Relaxed structures from a DFT study of one Ar atom in organosilicate glass (SiCOH) with two methyl groups to three Si (modelled as Si27C18O45H54)

They can include metastable forms, forms that only their symmetry keeps from distorting, and reference structures, such as a clean host or a free molecule. Many lattices were held, and may come from another functional. Learned potentials proposed many of the starting structures, and made any amorphous part.

A cell of the film with one added Ar (1 Ar, 18 C, 54 H, 45 O and 27 Si atoms), relaxed in r2SCAN+rVV10:
145
Lattice="12.1381 -0.1756 0.0355 -0.1779 12.2876 0.3125 0.0369 0.3095 12.2571" pbc="T T T"
O 12.049 0.647 0.182
O 1.182 7.181 0.192
H 10.838 5.129 0.348
Si 0.361 11.633 0.395
H 3.951 9.531 0.505
C 4.408 10.528 0.469
H 9.311 3.16 0.61
C 9.844 2.233 0.832
O 1.895 11.732 0.815
H 5.426 10.454 0.863
H 9.105 1.439 0.989
O 4.141 0.939 1.104
O 7.171 4.409 1.091
Si 10.728 9.161 1.175
Si 5.557 1.677 1.286
H 12.032 4.213 1.267
C 11.403 5.106 1.285
O 4.674 6.644 1.278
O 11.67 10.475 1.421
Si 3.378 11.702 1.44
Si 0.273 6.79 1.487
H 8.555 10.242 1.491
O 6.669 0.58 1.744
H 8.435 8.487 1.669
H 10.373 2.38 1.778
O 11.447 7.877 1.846
C 9.059 9.359 1.894
H 10.686 5.001 2.106
O 5.518 2.855 2.407
Si 6.636 4.045 2.608
O 1.245 6.548 2.767
Si 5.048 6.642 2.844
H 9.092 9.464 2.983
O 3.298 11.295 3.008
O 5.89 5.332 3.244
O 5.951 7.945 3.18
O 6.478 10.508 3.184
H 8.537 2.661 3.346
H 11.785 -0.046 3.379
H 0.024 2.457 3.438
O 2.299 8.892 3.353
Si 6.866 12.066 3.411
H 1.472 3.47 3.558
O 8.461 12.204 3.635
C 8.015 3.551 3.707
O 3.697 6.66 3.727
H 8.743 4.366 3.789
Si 2.225 7.325 3.779
H 11.177 10.551 3.921
C 0.588 3.119 4.103
Si 5.969 9.269 4.099
Si 3.054 10.126 4.086
H -0.034 3.992 4.325
O 6.228 0.354 4.372
H 10.938 6.143 4.402
C 11.157 11.535 4.395
O 4.481 9.591 4.641
H 7.645 3.331 4.712
H 10.827 7.853 4.834
Si 9.464 11.994 4.912
C 10.947 6.844 5.243
O 1.976 0.95 5.286
O 1.682 7.226 5.288
O 2.203 10.669 5.338
H 11.801 11.48 5.277
O 9.599 1.11 5.427
O 6.942 9.081 5.371
Si 1.081 2.248 5.65
O 8.881 10.794 5.844
H 10.076 6.63 5.872
Si 5.821 0.202 5.953
H 10.102 4.098 6.187
Si 0.367 6.891 6.181
H 5.712 2.607 6.343
Si 2.47 11.948 6.324
O 4.072 12.169 6.406
Si 7.58 10.08 6.506
O 11.924 1.602 6.559
O 1.994 3.196 6.611
Si 10.317 1.72 6.76
O 0.553 5.384 6.759
H 3.742 5.647 6.82
C 6.187 1.762 6.852
H 7.263 1.944 6.913
O 6.487 11.232 6.882
C 9.817 3.469 7.036
H 8.74 3.577 7.194
O 0.343 7.928 7.429
Si 1.698 4.505 7.524
H 8.967 8.499 7.688
C 3.277 5.411 7.784
H 5.785 1.715 7.87
H 10.335 3.857 7.92
H 0.645 11.487 7.872
O 9.866 0.786 8.004
C 8.074 9.075 7.955
C 1.719 11.677 7.974
Ar 4.292 8.94 8.084
H 7.281 8.374 8.227
H 2.013 0.284 8.283
H 3.126 6.349 8.325
H 3.98 4.797 8.359
H 2.155 10.829 8.508
H 8.325 9.686 8.827
O 1.004 4.051 8.921
H 9.909 6.731 8.87
Si 0.016 7.928 9.015
H 11.109 5.551 9.428
O 11.755 9.286 9.404
H 7.044 11.918 9.44
Si 9.552 0.325 9.519
C 10.79 6.595 9.507
H 7.221 4.11 9.583
H 7.298 1.252 9.84
O 1.376 7.523 9.815
C 7.747 0.253 9.859
O 10.005 11.126 10.039
H 6.445 7.678 10.245
H 2.272 1.612 10.353
H 3.496 2.897 10.401
O 10.27 1.36 10.536
Si 1.242 3.833 10.511
C 7.747 4.301 10.525
H 8.205 5.294 10.452
H 10.479 6.784 10.541
H 8.549 3.563 10.617
Si 11.208 10.211 10.592
C 2.536 2.57 10.815
O 0.259 11.335 11.144
O 11.942 3.261 11.195
O 1.683 5.251 11.175
Si 1.949 6.839 11.16
O 3.534 7.134 11.203
H 7.39 12.125 11.17
C 6.287 7.838 11.316
H 6.063 8.897 11.47
O 5.272 5.19 11.621
H 4.494 11.142 11.674
Si 11.06 2.031 11.779
H 7.228 7.614 11.832
O 10.663 9.27 11.806
H 2.684 2.397 11.883
Si 6.554 4.224 11.92
Si 4.93 6.76 11.934
O 6.039 2.681 12.139

A cell of the film with one added Ar (1 Ar, 18 C, 54 H, 45 O and 27 Si atoms), relaxed in r2SCAN+rVV10:
145
Lattice="12.1381 -0.1756 0.0355 -0.1779 12.2876 0.3125 0.0369 0.3095 12.2571" pbc="T T T"
H 10.806 5.205 0.252
O 2.028 11.812 0.499
C 4.49 10.472 0.576
H 9.301 3.063 0.736
H 4.047 9.491 0.79
O 4.232 0.992 0.927
C 9.933 2.187 0.907
Si 10.699 9.412 0.921
H 5.506 10.481 0.977
H 9.28 1.338 1.14
O 7.13 4.565 1.125
Si 5.604 1.771 1.23
C 11.299 5.263 1.226
O 4.669 6.822 1.223
H 8.291 9.132 1.205
O 11.809 10.587 1.179
H 11.949 4.39 1.317
H 8.738 10.845 1.272
Si 3.421 11.777 1.309
Si 0.113 6.989 1.415
O 11.213 8.051 1.628
C 9.043 9.838 1.577
O 6.713 0.712 1.776
H 10.541 2.387 1.796
H 10.521 5.198 1.996
O 5.452 2.954 2.34
Si 6.52 4.179 2.608
H 9.011 9.803 2.667
O 1.01 6.82 2.758
Si 4.932 6.792 2.809
O 3.143 11.504 2.887
O 5.71 5.443 3.224
O 5.835 8.073 3.227
O 6.465 10.625 3.198
O 2.162 9.111 3.324
O 8.622 0.012 3.422
H 8.429 2.835 3.39
Si 6.861 12.181 3.446
H 11.423 11.803 3.512
O 3.525 6.843 3.595
Si 2.072 7.54 3.726
C 7.864 3.699 3.754
H 8.563 4.532 3.893
Si 2.931 10.366 4.002
H 0.467 1.377 4.073
Si 5.857 9.424 4.105
H 10.865 10.24 4.092
H 2.107 2.022 4.223
O 6.19 0.463 4.386
H 0.719 3.101 4.415
H 10.886 5.939 4.363
C 11.025 11.283 4.388
C 1.087 2.089 4.62
O 4.359 9.826 4.564
H 7.454 3.441 4.734
H 10.768 7.665 4.724
Si 9.448 11.993 4.994
C 10.897 6.674 5.173
H 11.794 11.277 5.166
O 1.581 7.407 5.252
O 2.115 10.963 5.251
O 6.763 9.235 5.426
O 9.789 1.116 5.471
H 10.037 6.482 5.822
Si 5.762 0.371 5.965
H 10.218 4.103 5.951
O 8.748 10.896 5.971
O 4.173 0.126 6.058
Si 0.335 6.775 6.088
Si 1.097 1.803 6.442
H 5.592 2.764 6.405
O 0.722 5.234 6.453
H 7.256 2.179 6.646
Si 7.416 10.203 6.58
Si 2.636 11.575 6.684
C 6.201 1.944 6.802
C 9.756 3.639 6.826
H 8.683 3.844 6.801
H 3.825 5.46 6.77
O 1.706 0.359 6.867
Si 10.167 1.848 6.878
O 6.346 11.378 6.953
O 11.755 1.676 7.148
O 1.992 2.989 7.12
O 0.219 7.663 7.435
H 2.349 9.312 7.541
Si 1.701 4.527 7.558
H 10.18 4.12 7.716
C 3.292 5.441 7.727
H 8.463 8.337 7.7
H 6.031 1.884 7.88
C 2.872 10.206 7.893
H 3.117 6.476 8.038
C 7.812 9.156 8.024
H 3.935 9.958 7.993
O 9.336 1.119 8.069
H 6.896 8.719 8.429
H 3.945 4.971 8.472
H 8.324 9.705 8.819
O 0.844 4.524 8.945
H 2.479 10.457 8.882
H 9.747 6.985 9.048
Si -0.061 7.932 9.001
O 11.803 9.357 9.188
Ar 4.344 0.378 9.469
Si 9.432 0.39 9.511
H 7.318 4.261 9.616
H 10.839 5.708 9.617
O 10.14 11.32 9.645
C 10.638 6.783 9.653
H 6.992 11.737 9.662
O 1.301 7.569 9.814
H 2.073 1.868 10.046
H 6.392 7.596 10.14
H 3.311 3.127 10.19
Si 11.27 10.381 10.304
H 7.199 0.881 10.397
C 7.57 12.262 10.43
Si 1.076 4.052 10.485
H 8.179 5.54 10.485
O 10.174 1.374 10.563
C 2.366 2.761 10.608
C 7.793 4.52 10.569
H 8.645 3.846 10.706
H 10.399 7.063 10.684
O 0.337 11.473 10.874
O 11.771 3.394 11.102
Si 1.863 6.945 11.188
O 3.459 7.179 11.19
C 6.215 7.887 11.179
H 5.97 8.953 11.201
O 1.529 5.373 11.322
H 7.622 11.62 11.316
O 10.638 9.532 11.55
H 2.557 2.469 11.643
O 5.238 5.267 11.638
Si 11.042 2.085 11.73
H 7.154 7.744 11.727
H 4.574 10.887 11.747
Si 6.573 4.368 11.931
Si 4.878 6.845 11.891
O 6.155 2.791 12.115
O 0.075 1.246 12.192
O 1.156 7.684 12.444
Si 0.514 12.053 12.389

A cell of the film with one added Ar (1 Ar, 18 C, 54 H, 45 O and 27 Si atoms), relaxed in r2SCAN+rVV10:
145
Lattice="12.1381 -0.1756 0.0355 -0.1779 12.2876 0.3125 0.0369 0.3095 12.2571" pbc="T T T"
O 1.103 7.398 0.196
H 10.811 5.207 0.272
O 1.99 11.82 0.55
C 4.455 10.486 0.58
H 9.273 3.088 0.725
H 4.038 9.502 0.832
O 4.21 1.008 0.923
C 9.898 2.209 0.905
Si 10.664 9.415 0.924
H 5.487 10.517 0.939
H 9.239 1.365 1.134
O 7.11 4.58 1.114
Si 5.583 1.788 1.22
C 11.305 5.271 1.245
O 4.684 6.842 1.212
H 8.263 9.094 1.224
O 11.761 10.598 1.192
H 11.961 4.403 1.338
H 8.676 10.816 1.253
Si 3.401 11.793 1.329
Si 0.103 7.007 1.426
O 11.188 8.057 1.632
C 9.003 9.822 1.576
O 6.694 0.728 1.762
H 10.499 2.409 1.798
H 10.528 5.203 2.016
O 5.433 2.97 2.332
Si 6.505 4.192 2.598
H 8.978 9.808 2.668
Si 4.933 6.81 2.799
O 1.001 6.857 2.77
O 3.16 11.528 2.915
O 5.7 5.456 3.219
O 5.843 8.086 3.217
O 6.458 10.644 3.183
O 2.165 9.142 3.343
O 8.621 0.032 3.387
H 8.426 2.858 3.364
Si 6.857 12.199 3.428
H 11.448 11.942 3.483
O 3.524 6.869 3.579
C 7.851 3.709 3.741
Si 2.075 7.568 3.732
H 8.539 4.547 3.895
H 0.724 1.338 4.026
H 10.934 10.343 4
Si 2.949 10.385 4.026
Si 5.871 9.437 4.095
H 2.295 2.103 4.283
C 11.06 11.378 4.335
O 6.2 0.48 4.379
H 0.822 3.079 4.363
H 10.902 5.975 4.36
C 1.247 2.098 4.607
O 4.377 9.832 4.574
H 7.441 3.43 4.715
H 10.782 7.696 4.745
Si 9.463 12.03 4.95
H 11.819 11.366 5.122
C 10.912 6.699 5.18
O 1.597 7.422 5.261
O 2.145 10.978 5.284
O 9.765 1.149 5.442
O 6.8 9.247 5.399
H 10.051 6.497 5.826
H 10.228 4.133 5.923
O 8.799 10.899 5.915
Si 5.805 0.376 5.966
O 4.221 0.118 6.088
Si 0.347 6.796 6.098
Si 1.158 1.825 6.427
H 5.625 2.766 6.418
O 0.735 5.258 6.474
Si 7.474 10.209 6.544
H 7.294 2.19 6.643
Si 2.674 11.586 6.715
C 6.243 1.948 6.805
Si 10.193 1.873 6.838
C 9.784 3.664 6.805
H 8.71 3.867 6.8
H 3.839 5.482 6.827
O 1.759 0.389 6.891
O 6.413 11.387 6.934
O 11.785 1.69 7.056
O 2.012 3.018 7.143
O 0.222 7.694 7.439
Si 1.706 4.55 7.585
H 8.59 8.374 7.637
H 2.357 9.331 7.581
H 10.222 4.142 7.689
C 3.292 5.469 7.776
H 6.08 1.88 7.884
C 2.893 10.22 7.93
O 9.391 1.145 8.049
C 7.904 9.157 7.976
H 3.952 9.958 8.031
H 3.113 6.506 8.079
H 7.008 8.675 8.373
H 3.934 5.003 8.533
H 8.394 9.715 8.778
H 2.503 10.479 8.918
O 0.834 4.53 8.963
Si -0.069 7.951 9.005
H 9.734 7.01 9.057
O 11.802 9.375 9.202
Ar 4.34 0.425 9.48
Si 9.441 0.416 9.491
H 7.332 4.166 9.623
H 10.831 5.721 9.588
C 10.631 6.796 9.647
O 10.137 11.335 9.645
H 6.997 11.782 9.594
O 1.287 7.58 9.822
H 2.05 1.87 10.109
H 6.272 7.695 10.072
H 3.29 3.13 10.207
H 7.195 0.931 10.323
Si 11.257 10.394 10.317
H 8.074 5.574 10.397
C 7.562 12.306 10.372
Si 1.06 4.066 10.506
O 10.168 1.386 10.566
C 2.35 2.776 10.645
C 7.776 4.533 10.556
H 8.681 3.948 10.742
H 10.405 7.054 10.687
O 0.318 11.488 10.9
O 11.754 3.409 11.117
C 6.177 7.924 11.137
Si 1.845 6.962 11.2
O 3.439 7.196 11.196
H 5.953 8.99 11.238
O 1.508 5.39 11.341
H 7.589 11.668 11.263
O 5.228 5.29 11.617
H 7.151 7.739 11.605
O 10.614 9.541 11.552
Si 11.02 2.1 11.741
H 2.552 2.509 11.685
H 4.493 10.878 11.747
Si 6.557 4.384 11.919
Si 4.869 6.867 11.877
O 6.128 2.81 12.104
O 0.047 1.262 12.218
Si 0.481 12.066 12.417

A cell of the film with one added Ar (1 Ar, 18 C, 54 H, 45 O and 27 Si atoms), relaxed in r2SCAN+rVV10:
145
Lattice="12.1381 -0.1756 0.0355 -0.1779 12.2876 0.3125 0.0369 0.3095 12.2571" pbc="T T T"
O 1.108 7.4 0.192
H 10.799 5.218 0.262
O 2.006 11.818 0.529
C 4.469 10.485 0.587
H 9.29 3.084 0.736
H 4.029 9.504 0.809
O 4.215 1.008 0.926
C 9.92 2.208 0.912
Si 10.671 9.426 0.911
H 5.49 10.495 0.979
H 9.267 1.361 1.148
O 7.114 4.578 1.122
Si 5.587 1.787 1.228
C 11.298 5.279 1.233
O 4.697 6.851 1.207
H 8.264 9.137 1.19
O 11.777 10.601 1.179
H 11.955 4.41 1.318
H 8.704 10.852 1.253
Si 3.407 11.792 1.325
Si 0.099 7.013 1.417
O 11.186 8.065 1.618
C 9.012 9.847 1.561
O 6.696 0.728 1.773
H 10.528 2.412 1.8
H 10.526 5.208 2.008
O 5.435 2.97 2.338
Si 6.505 4.194 2.605
H 8.98 9.815 2.652
Si 4.934 6.814 2.796
O 0.992 6.86 2.764
O 3.149 11.53 2.909
O 5.697 5.459 3.219
O 5.842 8.088 3.226
O 6.463 10.644 3.2
O 2.156 9.143 3.338
O 8.623 0.037 3.399
H 8.431 2.868 3.371
Si 6.859 12.201 3.441
H 11.437 11.896 3.483
O 3.518 6.872 3.565
Si 2.07 7.569 3.723
C 7.849 3.713 3.751
H 8.531 4.555 3.912
H 10.905 10.309 4.021
Si 2.939 10.387 4.021
H 0.62 1.363 4.053
Si 5.864 9.438 4.105
H 2.24 2.037 4.266
C 11.048 11.347 4.344
O 6.201 0.484 4.389
H 0.828 3.096 4.388
H 10.899 5.969 4.36
C 1.203 2.091 4.619
O 4.367 9.835 4.571
H 7.437 3.425 4.722
H 10.783 7.691 4.74
Si 9.461 12.021 4.962
H 11.814 11.333 5.125
C 10.912 6.695 5.178
O 1.597 7.419 5.254
O 2.135 10.982 5.279
O 6.78 9.247 5.419
O 9.784 1.139 5.454
H 10.052 6.497 5.826
H 10.247 4.124 5.917
O 8.782 10.901 5.928
Si 5.795 0.382 5.973
O 4.21 0.123 6.082
Si 0.349 6.791 6.092
Si 1.146 1.82 6.442
H 5.616 2.773 6.421
O 0.739 5.252 6.462
Si 7.457 10.213 6.56
H 7.282 2.195 6.663
Si 2.667 11.585 6.712
Si 10.192 1.873 6.85
C 6.228 1.954 6.815
C 9.789 3.665 6.796
H 8.716 3.871 6.774
H 3.846 5.477 6.816
O 1.75 0.382 6.897
O 6.398 11.393 6.948
O 11.782 1.69 7.094
O 2.014 3.013 7.141
O 0.229 7.685 7.436
Si 1.71 4.548 7.575
H 2.383 9.319 7.563
H 10.216 4.148 7.682
H 8.564 8.374 7.655
C 3.296 5.468 7.764
H 6.056 1.889 7.892
C 2.897 10.216 7.922
C 7.886 9.165 7.994
H 3.959 9.974 8.036
O 9.374 1.158 8.058
H 3.113 6.508 8.059
H 6.988 8.691 8.397
H 3.935 5.009 8.526
H 8.383 9.721 8.792
H 2.491 10.464 8.906
O 0.839 4.537 8.954
H 9.743 7.006 9.045
Si -0.062 7.953 8.999
O 11.806 9.378 9.187
Ar 4.343 0.414 9.485
Si 9.439 0.416 9.495
H 7.315 4.26 9.615
H 10.838 5.727 9.602
C 10.635 6.802 9.645
O 10.146 11.344 9.631
H 7.003 11.762 9.605
O 1.294 7.587 9.819
H 2.067 1.886 10.074
H 6.325 7.625 10.076
H 3.302 3.147 10.215
H 7.192 0.914 10.33
Si 11.266 10.401 10.301
C 7.565 12.292 10.38
Si 1.064 4.07 10.497
H 8.16 5.554 10.476
O 10.164 1.384 10.573
C 2.356 2.782 10.631
C 7.786 4.53 10.567
H 8.645 3.867 10.71
H 10.4 7.075 10.68
O 0.329 11.491 10.883
O 11.758 3.408 11.105
C 6.186 7.911 11.123
Si 1.849 6.964 11.196
O 3.444 7.19 11.196
H 5.937 8.975 11.158
O 1.506 5.393 11.334
H 7.598 11.658 11.274
O 10.62 9.551 11.538
O 5.234 5.285 11.625
H 7.146 7.772 11.634
Si 11.03 2.1 11.737
H 2.543 2.497 11.669
H 4.543 10.896 11.757
Si 6.563 4.381 11.927
Si 4.875 6.864 11.874
O 6.135 2.807 12.111
O 0.063 1.264 12.204
Si 0.496 12.068 12.4

A cell of the film (18 C, 54 H, 45 O and 27 Si atoms), relaxed in r2SCAN+rVV10:
144
Lattice="12.1381 -0.1756 0.0355 -0.1779 12.2876 0.3125 0.0369 0.3095 12.2571" pbc="T T T"
H 10.832 5.116 0.309
C 4.417 10.595 0.536
H 9.268 3.153 0.618
H 3.958 9.599 0.59
O 1.911 11.826 0.66
C 9.818 2.227 0.803
O 4.119 1.041 1.048
H 9.091 1.423 0.96
Si 10.649 9.311 0.992
H 5.421 10.535 0.964
O 7.097 4.548 1.09
O 4.638 6.814 1.221
Si 5.516 1.803 1.27
H 12.011 4.308 1.34
C 11.345 5.172 1.273
O 11.708 10.528 1.261
H 8.604 10.62 1.339
Si 0.137 6.912 1.441
H 8.274 8.88 1.351
Si 3.342 11.81 1.401
H 10.372 2.355 1.739
O 11.227 7.962 1.671
C 8.984 9.65 1.674
O 6.643 0.74 1.772
H 10.587 5.087 2.059
O 5.421 2.994 2.377
Si 6.527 4.194 2.596
O 1.061 6.767 2.768
Si 4.947 6.807 2.799
H 8.983 9.656 2.767
O 3.142 11.475 2.978
O 5.764 5.483 3.215
O 5.844 8.108 3.168
O 6.421 10.673 3.211
O 8.646 0.016 3.302
H 8.46 2.854 3.317
O 2.168 9.079 3.36
Si 6.866 12.219 3.426
H 11.482 11.915 3.5
O 3.564 6.837 3.629
C 7.886 3.694 3.717
Si 2.096 7.504 3.752
H 0.767 1.356 3.926
H 8.572 4.531 3.884
H 10.961 10.328 4.045
Si 5.87 9.428 4.092
Si 2.939 10.313 4.072
H 2.345 2.103 4.204
H 0.884 3.099 4.249
O 6.305 0.543 4.416
H 10.884 5.97 4.355
C 11.069 11.373 4.354
C 1.292 2.115 4.51
O 4.378 9.775 4.606
H 7.488 3.388 4.689
H 10.788 7.7 4.705
Si 9.454 12.04 4.9
C 10.895 6.71 5.162
H 11.801 11.39 5.168
O 1.593 7.365 5.272
O 9.745 1.178 5.363
O 6.821 9.212 5.378
O 2.131 10.855 5.353
H 10.02 6.536 5.797
O 4.208 0.123 5.942
O 8.755 10.941 5.875
Si 5.803 0.365 5.963
H 10.133 4.166 6.011
Si 0.315 6.79 6.103
Si 1.171 1.856 6.33
H 5.72 2.754 6.479
O 0.659 5.247 6.497
Si 7.465 10.201 6.519
Si 2.686 11.611 6.7
O 1.757 0.421 6.816
Si 10.188 1.853 6.779
H 8.619 3.779 6.85
H 3.785 5.539 6.768
O 11.792 1.737 6.937
C 9.701 3.623 6.856
O 6.357 11.335 6.914
C 6.158 1.869 6.954
H 7.23 2.025 7.092
O 2.029 3.039 7.054
O 0.187 7.697 7.439
Si 1.69 4.545 7.555
H 8.726 8.464 7.61
C 3.255 5.503 7.726
H 3.717 9.658 7.745
H 10.11 4.062 7.773
H 5.703 1.767 7.946
C 7.954 9.165 7.944
O 9.457 1.014 7.964
H 3.057 6.532 8.043
C 3.001 10.424 8.061
H 7.101 8.584 8.305
H 2.075 9.927 8.364
H 3.92 5.044 8.467
H 8.366 9.747 8.772
H 3.408 10.934 8.941
O 0.865 4.454 8.956
H 9.716 6.908 9.03
Si 12.04 7.719 9.051
O 11.766 9.314 9.263
Si 9.455 0.395 9.459
H 7.192 4.208 9.584
H 10.834 5.647 9.587
C 10.608 6.717 9.636
H 6.987 11.802 9.586
O 10.102 11.278 9.743
O 1.262 7.499 9.814
H 2.104 1.777 10.018
H 6.331 7.718 10.134
H 7.196 1.042 10.175
H 3.359 3.021 10.165
C 7.547 12.384 10.326
H 8.142 5.435 10.434
Si 11.226 10.322 10.391
O 10.197 1.433 10.458
Si 1.138 3.984 10.488
C 7.705 4.435 10.526
C 2.41 2.665 10.583
H 8.522 3.716 10.639
H 10.361 6.976 10.671
O 0.293 11.404 10.977
O 11.842 3.358 11.145
Si 1.867 6.898 11.181
O 3.448 7.22 11.175
C 6.196 7.933 11.198
O 1.629 5.305 11.308
H 5.97 8.998 11.305
H 7.533 11.834 11.275
H 2.6 2.368 11.617
O 5.208 5.297 11.607
O 10.584 9.455 11.617
Si 11.005 2.084 11.702
H 7.151 7.738 11.701
H 4.538 11.17 11.733
Si 6.505 4.351 11.912
Si 4.86 6.872 11.884
O 6.017 2.799 12.127
O 12.076 1.009 12.284
O 1.14 7.606 12.442
Si 0.417 12.009 12.488

A cell of the film (18 C, 54 H, 45 O and 27 Si atoms), relaxed in r2SCAN+rVV10:
144
Lattice="12.2926 -0.1886 -0.4651 -0.1906 12.2777 -0.1508 -0.4662 -0.141 12.1896" pbc="T T T"
C 3.078 7.044 -0.186
O 5.145 8.953 -0.16
O 11.075 10.456 -0.241
O 10.489 2.579 -0.022
H 8.995 5.229 0.05
Si 2.156 11.354 -0.025
Si 5.019 0.533 0.055
H 3.768 6.307 0.239
H 2.075 6.811 0.184
O 0.815 2.441 0.323
H 10.733 5.293 0.339
Si 3.607 8.731 0.302
H 8.757 12.089 0.313
O 3.555 0.066 0.565
O 5.48 3.662 0.619
Si 11.799 2.068 0.802
O 7.975 2.71 0.772
C 9.761 5.581 0.75
Si 9.621 7.389 0.936
O 7.132 10.239 0.981
Si 11.842 11.211 0.959
O 11.621 0.487 1.135
O 1.147 11.234 1.227
O 5.866 1.16 1.296
Si 6.499 2.67 1.418
O 8.111 7.812 1.403
H 9.616 5.045 1.691
O 3.464 8.977 1.892
O 10.655 8.007 2.058
Si 7.643 9.2 2.113
C 12.003 3.008 2.369
O 11.453 10.538 2.375
H -0.16 4.268 2.649
H 7.406 0.086 2.94
H 1.887 6.442 2.854
H 0.745 7.797 2.893
O 8.949 9.824 2.856
H 2.547 0.495 3.044
H 11.128 2.883 3.016
O 6.596 3.109 2.958
Si 10.512 9.36 2.978
H 3.553 3.411 3.063
O 6.47 8.955 3.172
H 0.59 2.838 3.38
C 1.622 7.364 3.384
Si 3.064 8.504 3.393
H 4.166 5.02 3.496
H 8.998 4.509 3.774
C 4.034 3.994 3.857
C 7.63 0.165 4.007
O 4.33 7.685 4.014
C 2.318 0.373 4.106
H 8.008 11.558 4.149
H 1.252 0.147 4.206
H 8.272 1.04 4.158
Si 5.666 3.269 4.302
O 2.758 9.837 4.268
O 6.734 6.634 4.365
H 1.336 7.081 4.402
Si 5.883 8.017 4.365
O 4.746 11.568 4.387
H 9.714 5.981 4.451
H 2.523 1.321 4.617
H 3.357 4.023 4.716
C 9.111 5.099 4.69
C 10.992 9.079 4.728
Si 3.163 11.345 4.729
Si 6.112 0.308 5.025
O 5.487 1.815 4.994
H 10.42 8.266 5.185
O 6.498 4.203 5.337
Si 7.438 5.53 5.33
H -0.234 9.033 5.269
H 10.806 9.989 5.309
H 9.665 4.49 5.411
C 5.969 8.87 5.979
H 5.349 9.768 5.951
H 6.988 9.171 6.234
O 2.969 11.443 6.338
O 6.511 -0.038 6.562
H 8.388 2.219 6.636
H 4.49 5.248 6.699
O 7.505 6.125 6.832
H 5.605 8.227 6.785
H 11.916 0.443 7.302
H 3.554 3.91 7.389
C 8.833 2.214 7.637
C 4.072 4.845 7.625
H 9.436 1.306 7.733
H 9.504 3.076 7.713
H 3.228 8.672 7.723
Si 3.177 11.109 7.907
H 3.331 5.557 8.005
H 1.573 9.248 7.965
Si 6.209 11.829 7.961
H -0.494 11.222 8.15
C 2.615 9.394 8.274
O 7.313 10.689 8.287
O 4.743 11.263 8.307
H 9.97 5.888 8.423
Si 7.594 6.475 8.415
O 6.41 3.394 8.459
C -0.319 -0.016 8.648
O 7.611 8.089 8.561
H 11.059 -0.075 8.771
O 2.536 -0.057 8.902
Si 7.493 2.276 8.901
Si 5.372 4.561 8.894
O 6.733 0.843 9.023
C 9.134 5.755 9.12
O 6.245 5.918 9.148
H 9.026 4.688 9.324
H 11.427 7.71 9.309
H 2.688 9.169 9.342
Si 7.706 9.507 9.31
Si 1.17 0.359 9.662
H 0.627 4.947 9.812
O 9.232 9.754 9.79
H 11.427 3.962 9.885
O 1.243 1.939 10.034
C 11.734 8.46 10.046
H -0.001 9.434 9.995
H 9.399 6.238 10.063
O 4.643 4.126 10.278
O 8.083 2.658 10.378
O 6.716 9.513 10.579
C 0.136 4.464 10.663
H 2.617 6.769 10.917
Si 10.253 9.137 10.894
O 0.875 11.789 10.9
H 9.209 -0.217 11.045
H 7.458 -0.116 11.216
O 4.397 1.591 11.15
H 0.128 8.17 11.214
Si 1.092 3.007 11.253
H 0.015 5.215 11.45
Si 4.15 3.182 11.469
O 5.114 11.388 11.474
C 8.404 0.162 11.681
O 9.475 7.953 11.694
Si 8.502 1.98 11.804
O 2.582 3.442 11.752
O 2.255 9.753 11.762
Si 5.795 9.953 11.81
